RaAlInBr6 (R3)

RaAlInBr6 was modelled from RaGa2Br6 (R3; itself a constructed crystal) by replacing Ga by In, then replacing 50% of the In by Al in an ordered pattern.

We optimised the atoms and lattice with plane-wave r2SCAN+D3(BJ) in our DFT code, keeping the symmetry. For comparison we relaxed it with the hybrid HSE06+D3(BJ) (our DFT code) and rVV10 (our DFT code).

Computing times, on virtual CPUs of a shared AMD EPYC server
Method | k-points | One run
r2SCAN+D3(BJ) (our DFT code) | 5×5×5 | 1.8 min on 1 CPU
rVV10 (our DFT code) | 5×5×5 | 68 s on 1 CPU
r2SCAN+D3(BJ)-ATM+SOC (our DFT code) | 5×5×5 | 1.8 min on 2 CPUs
B1WC (VASP) | 3×3×3 | not given
HSE06+D3(BJ) (our DFT code) | 2×2×2 | 56 s on 1 CPU
One run is the wall time to compute the 9-atom cell from scratch, at fixed geometry with those k-points, plus any analysis of its bands, orbitals and charges, which differs between methods. Semilocal runs correct the energies, forces and stresses of HSE06+D3(BJ) (our DFT code) for a coarse k-mesh, and a single run's time leaves them out.

Spin-orbit coupling is left out of the properties listed below, though the crystal holds Ra. The formation energy's elemental references include the Br2 molecule. HSE06+D3(BJ) (our DFT code): In tests on layered crystals, this functional made a layer's own lattice about 1% too small, and put the layers about 3% too close. The HSE06+D3(BJ) k-mesh is coarse, which can put its gap about 0.05 eV off.

The crystal is trigonal, R3 (No. 146, hexagonal axes), with a = 7.232 Å, c = 23.061 Å. Its sites are Al 3a (0, 0, 0.2629); In 3a (0, 0, 0.3775); Br 9b (0.3471, 0.0005, 0.0916), 9b (0.3077, 0.3047, 0.2310); Ra 3a (0, 0, 0.9993).

Property | Method and value
Band gap (eV) | r2SCAN+D3(BJ) gives 3.67, HSE06+D3(BJ) gives 4.14, rVV10 gives 2.79
Formation energy (eV/atom) | r2SCAN+D3(BJ) gives −1.636, rVV10 gives −1.509
Volume per atom (Å³) | r2SCAN+D3(BJ) gives 38.69, HSE06+D3(BJ) gives 36.51, rVV10 gives 37.38
Harmonic-mean electron mass (m_e) | r2SCAN+D3(BJ) gives 1.117, HSE06+D3(BJ) gives 1.054, rVV10 gives 0.984
Harmonic-mean hole mass (m_e) | HSE06+D3(BJ) gives 2.26

In r2SCAN+D3(BJ) the gap is direct; the valence edge is mainly Br p.

At 0 K, r2SCAN+D3(BJ) finds no imaginary vibration at the zone centre, though rVV10 finds almost no stiffness against one strain. Its r2SCAN+D3(BJ) energy of mixing from RaIn2Br6 and RaAl2Br6 in the R3 structure is −12 meV/atom.